Relaxed surfaces of Ga2Y10S7Te (Pm)

Miller indices refer to the conventional cell with roughly a = 8.8 Å, b = 5.6 Å, c = 8.9 Å, beta = 90.1°. A slab's termination, or an adsorbate's site, needn't be the most stable one. Unless it was free, the lattice is the bulk crystal's, which may come from another functional.

A (010) slab (4 Ga, 14 S, 2 Te and 20 Y atoms), relaxed in PBEsol with the first 20 atoms held:
40
Lattice="8.8624 0 0 -0.009 8.8708 0 0 0 23.7198" pbc="T T F"
Y 2.696 0.899 10.457
S 5.325 1.784 10.457
Y 7.99 2.668 10.457
S 1.757 3.545 10.457
Y 4.416 4.444 10.457
S 7.099 5.294 10.457
Y 0.88 6.174 10.457
S 3.514 7.11 10.457
Y 6.172 7.983 10.457
Ga 0.012 8.859 10.457
Y 0.154 0.037 13.263
S 2.714 0.931 13.263
Y 5.271 1.891 13.263
S 8.004 2.61 13.263
Y 1.754 3.544 13.263
Ga 4.396 4.498 13.263
Y 7.141 5.159 13.263
S 0.832 6.157 13.263
Y 3.368 7.105 13.263
Te 6.201 7.969 13.263
Te 6.187 7.959 7.074
Ga 4.417 4.471 7.529
S 2.685 0.925 7.613
S 8.019 2.639 7.624
S 0.862 6.184 7.618
Y 0.121 0.036 7.765
Y 5.305 1.852 7.826
Y 1.763 3.547 7.838
Y 7.157 5.202 7.837
Y 3.393 7.103 7.838
Y 2.702 0.905 15.898
Y 7.984 2.667 15.901
Y 4.426 4.441 15.948
Y 0.885 6.179 15.897
S 5.323 1.791 16.15
S 1.775 3.551 16.117
S 7.091 5.297 16.139
S 3.538 7.099 16.139
Y 6.198 7.983 16.12
Ga 0.02 8.865 16.254

A (301) slab (8 Ga, 28 S, 4 Te and 40 Y atoms), relaxed in PBEsol with the first 40 atoms held:
80
Lattice="5.6132 0 0 0 28.0577 0 0 0 24.0219" pbc="T T F"
S 2.807 11.257 10.548
Y 2.807 19.578 10.452
Te 2.807 0.015 10.611
S 0 2.837 10.615
Y 2.807 2.978 10.612
Y 0 5.61 10.629
S 2.807 5.669 10.623
Ga 0 8.434 10.627
Y 0 11.256 10.599
S 0 14.028 10.598
Y 2.807 14.027 10.595
Y 0 16.835 10.65
S 0 19.619 10.592
Y 0 22.434 10.603
Ga 2.807 22.376 10.601
Y 2.807 25.126 10.605
S 0 25.245 10.623
Y 0 28.05 10.588
S 2.807 16.81 10.677
Y 2.807 8.43 10.768
Y 2.807 11.161 13.254
Ga 0 0.018 13.429
Y 0 2.839 13.401
S 2.807 2.841 13.35
S 0 5.611 13.4
Y 2.807 5.61 13.397
S 0 11.203 13.394
Y 0 14.017 13.405
Ga 2.807 13.96 13.403
Y 2.807 16.709 13.407
S 0 16.828 13.425
Y 0 19.634 13.39
Te 2.807 19.656 13.413
S 0 22.478 13.417
Y 2.807 22.619 13.414
Y 0 25.251 13.431
S 2.807 25.31 13.425
Y 0 8.418 13.452
S 2.807 8.393 13.479
Y 2.807 0.013 13.57
Te 2.807 8.493 6.931
Ga 2.807 2.796 7.635
Ga 0 16.871 7.692
S 2.807 19.663 7.686
S 0 22.481 7.679
S 2.807 25.217 7.716
S 0 27.972 7.729
Y 2.807 28.006 7.748
S 0 5.617 7.829
S 0 11.293 7.771
S 2.807 14.048 7.79
Y 0 2.808 7.945
Y 0 8.415 7.908
Y 2.807 22.419 7.895
Y 2.807 5.6 7.972
Y 2.807 11.364 7.975
Y 0 14.044 7.984
Y 2.807 16.842 7.985
Y 0 19.711 7.963
Y 0 25.224 8.033
Y 2.807 2.723 15.994
Y 0 11.254 15.986
Y 0 22.514 16.04
Y 2.807 25.279 16.021
Y 0 0.029 16.136
Y 0 5.581 16.06
Y 2.807 8.321 16.083
Y 2.807 14.186 16.115
Y 0 16.811 16.063
S 0 2.78 16.229
S 0 8.44 16.216
S 2.807 22.552 16.249
S 0 14.056 16.267
S 2.807 16.873 16.273
Y 2.807 19.69 16.315
S 0 25.275 16.304
Ga 2.807 5.533 16.357
Ga 0 19.668 16.411
S 2.807 28.022 16.42
Te 2.807 11.237 16.917

A (10-3) slab (8 Ga, 28 S, 4 Te and 40 Y atoms), relaxed in PBEsol with the first 40 atoms held:
80
Lattice="5.6132 0 0 0 28.0194 0 0 0 24.0156" pbc="T T F"
Y 2.807 8.562 10.519
Ga 2.807 16.818 10.512
Y 2.807 25.22 10.456
Y 2.807 2.642 10.594
Ga 0 2.783 10.599
Y 0 5.624 10.574
Te 2.807 5.601 10.597
S 0 8.422 10.56
Y 0 11.217 10.614
S 2.807 11.268 10.616
S 0 14.003 10.613
Y 0 16.817 10.569
S 0 19.624 10.58
Y 2.807 19.627 10.58
Y 0 22.395 10.58
S 2.807 22.401 10.639
S 0 25.203 10.575
Y 0 27.978 10.582
S 2.807 27.95 10.557
Y 2.807 14.006 10.754
Y 2.807 0.156 13.325
Ga 2.807 8.412 13.318
Y 2.807 16.814 13.262
S 0 0.016 13.366
Y 0 2.811 13.42
S 2.807 2.861 13.421
S 0 5.596 13.418
Y 0 8.41 13.375
S 0 11.218 13.386
Y 2.807 11.22 13.386
Y 0 13.989 13.386
S 2.807 13.994 13.445
S 0 16.797 13.38
S 2.807 19.544 13.363
Y 0 19.571 13.387
Y 2.807 22.255 13.4
Ga 0 22.396 13.404
Y 0 25.237 13.38
Te 2.807 25.214 13.402
Y 2.807 5.6 13.56
Te 2.807 14.014 7.164
S 2.807 2.811 7.639
S 0 5.576 7.636
Ga 2.807 25.234 7.559
S 0 0.011 7.736
S 2.807 8.319 7.69
Ga 0 11.207 7.694
S 0 16.934 7.686
S 2.807 19.685 7.703
Y 2.807 5.591 7.77
Y 2.807 16.962 7.819
S 0 22.382 7.781
Y 2.807 0.049 7.922
Y 0 2.754 7.89
Y 0 8.361 7.939
Y 2.807 11.07 7.933
Y 0 25.212 7.901
Y 0 14.123 7.993
Y 0 19.654 8.005
Y 2.807 22.41 7.999
Y 0 0.035 16.043
Y 2.807 2.847 16.043
Y 0 5.612 16.009
Y 2.807 8.401 16.045
Y 0 11.096 16.011
Y 0 16.837 15.993
Y 2.807 19.757 15.96
Y 2.807 13.824 16.085
Y 0 22.447 16.101
S 0 2.873 16.223
S 2.807 11.11 16.224
S 0 19.657 16.227
Ga 2.807 0.024 16.344
S 0 8.352 16.285
Ga 0 13.944 16.315
S 0 25.222 16.278
Y 2.807 25.206 16.277
S 2.807 5.614 16.367
S 2.807 22.431 16.361
Te 2.807 16.839 16.698

A (10-2) slab (6 Ga, 21 S, 3 Te and 30 Y atoms), relaxed in PBEsol with the first 22 atoms held:
60
Lattice="5.6132 0 0 0 19.8126 0 0 0 26.801" pbc="T T F"
S 0 18.216 11.215
Y 0 15.437 11.618
S 2.807 15.451 11.676
S 0 12.694 12.011
Y 2.807 12.696 12.01
Ga 2.807 9.907 12.34
Y 0 9.913 12.397
S 0 7.134 12.839
Y 2.807 7.157 12.978
Y 0 4.376 13.235
S 2.807 4.426 13.229
Y 2.807 1.735 13.517
S 0 1.602 13.577
Y 0 18.646 13.987
Te 2.807 18.627 14.013
Y 2.807 15.698 14.429
Ga 0 15.838 14.414
Y 0 13.039 14.797
S 2.807 13.008 14.776
Y 2.807 10.292 15.063
S 0 10.291 15.183
Y 0 7.512 15.586
S 2.807 3.317 7.603
Y 0 3.213 7.813
S 0 0.637 8.075
Y 2.807 0.724 8.239
Ga 2.807 17.724 8.223
Y 0 17.738 8.586
S 0 14.98 8.851
S 2.807 12.33 9.15
Y 2.807 15.029 9.069
Te 2.807 6.734 9.376
S 0 9.617 9.533
Y 0 12.341 9.46
Y 2.807 9.688 9.663
Y 0 6.894 10.217
Y 2.807 3.867 10.414
Ga 0 4.015 10.415
S 2.807 1.125 10.871
Y 0 1.161 10.867
Y 2.807 18.172 11.079
S 2.807 7.544 15.59
S 0 4.757 15.911
Y 2.807 4.78 15.946
Y 0 1.943 16.416
Ga 2.807 1.948 16.392
S 0 18.98 16.859
Y 2.807 18.982 16.859
Y 0 16.242 17.075
Y 2.807 13.594 17.315
S 2.807 16.282 17.339
S 0 13.533 17.597
Y 0 10.75 17.755
Y 2.807 7.835 18.223
Y 0 5.132 18.535
Ga 0 7.957 18.471
Te 2.807 10.853 18.497
S 2.807 5.21 18.738
Y 2.807 2.646 19.011
S 0 2.525 19.206
